Relaxed crystal structures

Zr24W7N48Se (Cm), relaxed in r2SCAN:
{"group": "Cm", "cell": {"a": 10.621, "b": 17.18, "c": 10.925, "beta": 90.05}, "sites": [["Zr", "2a", 0, 0, 0], ["Zr", "2a", 0.2488, 0, 0.1912], ["Zr", "2a", 0.4989, 0, 0.9985], ["Zr", "2a", 0.749, 0, 0.1865], ["Zr", "4b", 0.0005, 0.25, 0.4991], ["Zr", "4b", 0.0257, 0.1508, 0.1939], ["Zr", "4b", 0.0274, 0.0973, 0.6891], ["Zr", "4b", 0.0273, 0.3476, 0.189], ["Zr", "4b", 0.027, 0.4021, 0.689], ["Zr", "4b", 0.2503, 0.2495, 0.6892], ["Zr", "4b", 0.2752, 0.0972, 0.4961], ["Zr", "4b", 0.2762, 0.1523, 0.9985], ["Zr", "4b", 0.2772, 0.3474, 0.9975], ["Zr", "4b", 0.2795, 0.4018, 0.4997], ["W", "2a", 0.2912, 0, 0.7942], ["W", "2a", 0.543, 0, 0.3921], ["W", "2a", 0.7914, 0, 0.7946], ["W", "4b", 0.0408, 0.2499, 0.893], ["W", "4b", 0.2909, 0.2503, 0.2947], ["N", "2a", 0.1079, 0, 0.5484], ["N", "2a", 0.1141, 0, 0.8048], ["N", "2a", 0.3587, 0, 0.6356], ["N", "2a", 0.3653, 0, 0.3807], ["N", "2a", 0.6114, 0, 0.5501], ["N", "2a", 0.6141, 0, 0.8056], ["N", "2a", 0.8613, 0, 0.6364], ["N", "2a", 0.8756, 0, 0.3828], ["N", "4b", 0.1094, 0.2505, 0.051], ["N", "4b", 0.1139, 0.2493, 0.3068], ["N", "4b", 0.1211, 0.0785, 0.3301], ["N", "4b", 0.1269, 0.1679, 0.8248], ["N", "4b", 0.1267, 0.3314, 0.8232], ["N", "4b", 0.1304, 0.4187, 0.3229], ["N", "4b", 0.1394, 0.0808, 0.0779], ["N", "4b", 0.1389, 0.1694, 0.5757], ["N", "4b", 0.1389, 0.4193, 0.0738], ["N", "4b", 0.1397, 0.3309, 0.5743], ["N", "4b", 0.3592, 0.2506, 0.1369], ["N", "4b", 0.3634, 0.2498, 0.8814], ["N", "4b", 0.3756, 0.1676, 0.3622], ["N", "4b", 0.3766, 0.0817, 0.864], ["N", "4b", 0.3771, 0.4185, 0.8641], ["N", "4b", 0.3775, 0.3317, 0.3649], ["N", "4b", 0.3892, 0.0809, 0.1131], ["N", "4b", 0.389, 0.1691, 0.6118], ["N", "4b", 0.3892, 0.3303, 0.6138], ["N", "4b", 0.3888, 0.4194, 0.1128], ["Se", "2a", 0.0401, 0, 0.3961]]}

MnZr24W7N48 (Cm), relaxed in r2SCAN:
{"group": "Cm", "cell": {"a": 10.617, "b": 17.172, "c": 10.915, "beta": 90.22}, "sites": [["Mn", "2a", 0, 0, 0], ["Zr", "2a", 0.05, 0, 0.6047], ["Zr", "2a", 0.3036, 0, 0.7878], ["Zr", "2a", 0.552, 0, 0.6022], ["Zr", "2a", 0.8003, 0, 0.7981], ["Zr", "4b", 0.0211, 0.0971, 0.2926], ["Zr", "4b", 0.0214, 0.402, 0.2927], ["Zr", "4b", 0.0229, 0.3472, 0.7936], ["Zr", "4b", 0.025, 0.1496, 0.8007], ["Zr", "4b", 0.0479, 0.2503, 0.1031], ["Zr", "4b", 0.2672, 0.098, 0.1037], ["Zr", "4b", 0.2725, 0.1529, 0.6015], ["Zr", "4b", 0.2743, 0.3479, 0.6036], ["Zr", "4b", 0.2749, 0.404, 0.1011], ["Zr", "4b", 0.2984, 0.2506, 0.2934], ["W", "2a", 0.2579, 0, 0.3995], ["W", "2a", 0.5043, 0, 0.9963], ["W", "2a", 0.7583, 0, 0.3985], ["W", "4b", 0.0089, 0.2497, 0.4975], ["W", "4b", 0.259, 0.2504, 0.8998], ["N", "2a", 0.1599, 0, 0.9968], ["N", "2a", 0.1865, 0, 0.2417], ["N", "2a", 0.4356, 0, 0.1539], ["N", "2a", 0.4356, 0, 0.4094], ["N", "2a", 0.6817, 0, 0.9848], ["N", "2a", 0.6894, 0, 0.2399], ["N", "2a", 0.9354, 0, 0.4105], ["N", "2a", 0.938, 0, 0.152], ["N", "4b", 0.159, 0.1697, 0.2183], ["N", "4b", 0.1595, 0.3312, 0.2159], ["N", "4b", 0.1612, 0.4191, 0.7181], ["N", "4b", 0.1625, 0.0808, 0.7168], ["N", "4b", 0.1723, 0.0817, 0.4685], ["N", "4b", 0.1718, 0.1685, 0.9684], ["N", "4b", 0.1724, 0.3323, 0.9666], ["N", "4b", 0.1735, 0.4184, 0.4688], ["N", "4b", 0.1865, 0.2504, 0.4861], ["N", "4b", 0.1915, 0.25, 0.7416], ["N", "4b", 0.408, 0.1689, 0.1779], ["N", "4b", 0.4096, 0.3302, 0.1796], ["N", "4b", 0.4114, 0.4196, 0.6847], ["N", "4b", 0.412, 0.0807, 0.6766], ["N", "4b", 0.4171, 0.0812, 0.9258], ["N", "4b", 0.4227, 0.1689, 0.4272], ["N", "4b", 0.4227, 0.3324, 0.4293], ["N", "4b", 0.4234, 0.4215, 0.9367], ["N", "4b", 0.4366, 0.2513, 0.9113], ["N", "4b", 0.4411, 0.2496, 0.6556]]}

Zr24W7MoN48 (Cm), relaxed in r2SCAN:
{"group": "Cm", "cell": {"a": 10.639, "b": 17.184, "c": 10.933, "beta": 90.03}, "sites": [["Zr", "2a", 0, 0, 0], ["Zr", "2a", 0.2501, 0, 0.1897], ["Zr", "2a", 0.5, 0, 0.999], ["Zr", "2a", 0.7499, 0, 0.1898], ["Zr", "4b", 0.0001, 0.2501, 0.4998], ["Zr", "4b", 0.0269, 0.1523, 0.1909], ["Zr", "4b", 0.0268, 0.3477, 0.1904], ["Zr", "4b", 0.0268, 0.4026, 0.6906], ["Zr", "4b", 0.0276, 0.0977, 0.6907], ["Zr", "4b", 0.2501, 0.2501, 0.6898], ["Zr", "4b", 0.2772, 0.0976, 0.4991], ["Zr", "4b", 0.2766, 0.1522, 0.9984], ["Zr", "4b", 0.277, 0.3477, 0.9988], ["Zr", "4b", 0.2772, 0.4023, 0.499], ["W", "2a", 0.041, 0, 0.3939], ["W", "2a", 0.541, 0, 0.3938], ["W", "2a", 0.7914, 0, 0.7957], ["W", "4b", 0.0407, 0.2501, 0.8937], ["W", "4b", 0.2907, 0.2499, 0.2958], ["Mo", "2a", 0.2915, 0, 0.7957], ["N", "2a", 0.1104, 0, 0.5518], ["N", "2a", 0.1151, 0, 0.8072], ["N", "2a", 0.3608, 0, 0.6379], ["N", "2a", 0.3638, 0, 0.3823], ["N", "2a", 0.6102, 0, 0.5516], ["N", "2a", 0.6142, 0, 0.8072], ["N", "2a", 0.8602, 0, 0.6378], ["N", "2a", 0.8639, 0, 0.3824], ["N", "4b", 0.1093, 0.25, 0.0516], ["N", "4b", 0.1136, 0.2501, 0.3072], ["N", "4b", 0.1267, 0.0816, 0.3247], ["N", "4b", 0.1269, 0.1684, 0.8247], ["N", "4b", 0.1266, 0.3317, 0.8248], ["N", "4b", 0.1266, 0.4184, 0.3245], ["N", "4b", 0.1387, 0.0808, 0.076], ["N", "4b", 0.139, 0.1693, 0.5756], ["N", "4b", 0.1389, 0.3309, 0.5758], ["N", "4b", 0.1388, 0.4192, 0.0756], ["N", "4b", 0.3593, 0.2499, 0.1378], ["N", "4b", 0.3635, 0.2498, 0.8822], ["N", "4b", 0.3769, 0.0813, 0.8644], ["N", "4b", 0.3766, 0.1683, 0.3648], ["N", "4b", 0.3767, 0.3315, 0.365], ["N", "4b", 0.3772, 0.4184, 0.865], ["N", "4b", 0.3887, 0.0808, 0.1132], ["N", "4b", 0.3889, 0.1692, 0.614], ["N", "4b", 0.3891, 0.3309, 0.614], ["N", "4b", 0.3887, 0.4192, 0.1139]]}

Zr24W7N48Te (Cm), relaxed in r2SCAN:
{"group": "Cm", "cell": {"a": 10.65, "b": 17.197, "c": 10.948, "beta": 90.09}, "sites": [["Zr", "2a", 0, 0, 0], ["Zr", "2a", 0.2477, 0, 0.1888], ["Zr", "2a", 0.4972, 0, 0.999], ["Zr", "2a", 0.7475, 0, 0.1874], ["Zr", "4b", 0.2188, 0.3476, 0.9971], ["Zr", "4b", 0.2205, 0.1524, 0.9977], ["Zr", "4b", 0.2201, 0.4027, 0.4967], ["Zr", "4b", 0.2217, 0.0976, 0.4967], ["Zr", "4b", 0.2481, 0.2503, 0.6874], ["Zr", "4b", 0.4703, 0.1524, 0.1894], ["Zr", "4b", 0.4697, 0.3476, 0.1883], ["Zr", "4b", 0.4709, 0.0982, 0.6901], ["Zr", "4b", 0.4719, 0.4012, 0.6862], ["Zr", "4b", 0.4979, 0.2495, 0.4974], ["W", "2a", 0.207, 0, 0.7941], ["W", "2a", 0.4567, 0, 0.392], ["W", "2a", 0.9563, 0, 0.3924], ["W", "4b", 0.2064, 0.25, 0.294], ["W", "4b", 0.4558, 0.2511, 0.892], ["N", "2a", 0.1332, 0, 0.3809], ["N", "2a", 0.1387, 0, 0.6359], ["N", "2a", 0.3839, 0, 0.8048], ["N", "2a", 0.3878, 0, 0.5495], ["N", "2a", 0.6335, 0, 0.3798], ["N", "2a", 0.6371, 0, 0.6303], ["N", "2a", 0.8874, 0, 0.5507], ["N", "2a", 0.8939, 0, 0.8069], ["N", "4b", 0.1078, 0.4192, 0.1128], ["N", "4b", 0.1086, 0.0809, 0.1131], ["N", "4b", 0.1092, 0.331, 0.6115], ["N", "4b", 0.1096, 0.1696, 0.6114], ["N", "4b", 0.1183, 0.4167, 0.863], ["N", "4b", 0.1202, 0.3316, 0.3629], ["N", "4b", 0.1211, 0.1685, 0.3632], ["N", "4b", 0.1217, 0.0815, 0.8639], ["N", "4b", 0.1324, 0.2494, 0.881], ["N", "4b", 0.1375, 0.2499, 0.1362], ["N", "4b", 0.3582, 0.0808, 0.0747], ["N", "4b", 0.358, 0.4193, 0.0728], ["N", "4b", 0.3591, 0.1694, 0.5741], ["N", "4b", 0.3591, 0.3306, 0.5728], ["N", "4b", 0.3704, 0.0816, 0.3232], ["N", "4b", 0.3699, 0.3325, 0.8215], ["N", "4b", 0.3712, 0.1689, 0.823], ["N", "4b", 0.371, 0.4185, 0.3225], ["N", "4b", 0.3834, 0.2501, 0.3053], ["N", "4b", 0.3876, 0.2504, 0.0498], ["Te", "2a", 0.7137, 0, 0.793]]}

CrZr24W7N48 (Cm), relaxed in r2SCAN:
{"group": "Cm", "cell": {"a": 10.616, "b": 17.165, "c": 10.919, "beta": 90.21}, "sites": [["Cr", "2a", 0, 0, 0], ["Zr", "2a", 0.0493, 0, 0.6039], ["Zr", "2a", 0.3007, 0, 0.7895], ["Zr", "2a", 0.5509, 0, 0.6028], ["Zr", "2a", 0.8007, 0, 0.7975], ["Zr", "4b", 0.0214, 0.0972, 0.293], ["Zr", "4b", 0.0209, 0.4021, 0.2927], ["Zr", "4b", 0.0222, 0.3474, 0.7935], ["Zr", "4b", 0.0244, 0.1501, 0.7994], ["Zr", "4b", 0.0477, 0.2502, 0.1027], ["Zr", "4b", 0.2673, 0.0976, 0.1027], ["Zr", "4b", 0.2723, 0.1528, 0.6013], ["Zr", "4b", 0.2734, 0.3479, 0.6034], ["Zr", "4b", 0.2735, 0.4038, 0.1013], ["Zr", "4b", 0.2983, 0.2505, 0.293], ["W", "2a", 0.2577, 0, 0.3992], ["W", "2a", 0.5044, 0, 0.9964], ["W", "2a", 0.7578, 0, 0.3986], ["W", "4b", 0.0086, 0.2498, 0.4972], ["W", "4b", 0.2588, 0.2504, 0.8995], ["N", "2a", 0.1625, 0, 0.9907], ["N", "2a", 0.1868, 0, 0.2415], ["N", "2a", 0.4354, 0, 0.154], ["N", "2a", 0.4353, 0, 0.4096], ["N", "2a", 0.6819, 0, 0.985], ["N", "2a", 0.6888, 0, 0.2401], ["N", "2a", 0.935, 0, 0.4101], ["N", "2a", 0.9383, 0, 0.1506], ["N", "4b", 0.1589, 0.1696, 0.2176], ["N", "4b", 0.1592, 0.3312, 0.2158], ["N", "4b", 0.1607, 0.419, 0.718], ["N", "4b", 0.1616, 0.0809, 0.7159], ["N", "4b", 0.1718, 0.0817, 0.4679], ["N", "4b", 0.1716, 0.1686, 0.968], ["N", "4b", 0.1726, 0.3325, 0.9666], ["N", "4b", 0.1728, 0.4184, 0.4687], ["N", "4b", 0.186, 0.2504, 0.4856], ["N", "4b", 0.1912, 0.2499, 0.7413], ["N", "4b", 0.4077, 0.1689, 0.1777], ["N", "4b", 0.4094, 0.3305, 0.1791], ["N", "4b", 0.411, 0.0807, 0.6775], ["N", "4b", 0.4109, 0.4195, 0.6834], ["N", "4b", 0.4173, 0.0813, 0.9265], ["N", "4b", 0.4222, 0.1688, 0.4271], ["N", "4b", 0.4225, 0.3322, 0.4287], ["N", "4b", 0.4249, 0.4219, 0.934], ["N", "4b", 0.4364, 0.251, 0.9111], ["N", "4b", 0.4409, 0.2498, 0.6555]]}
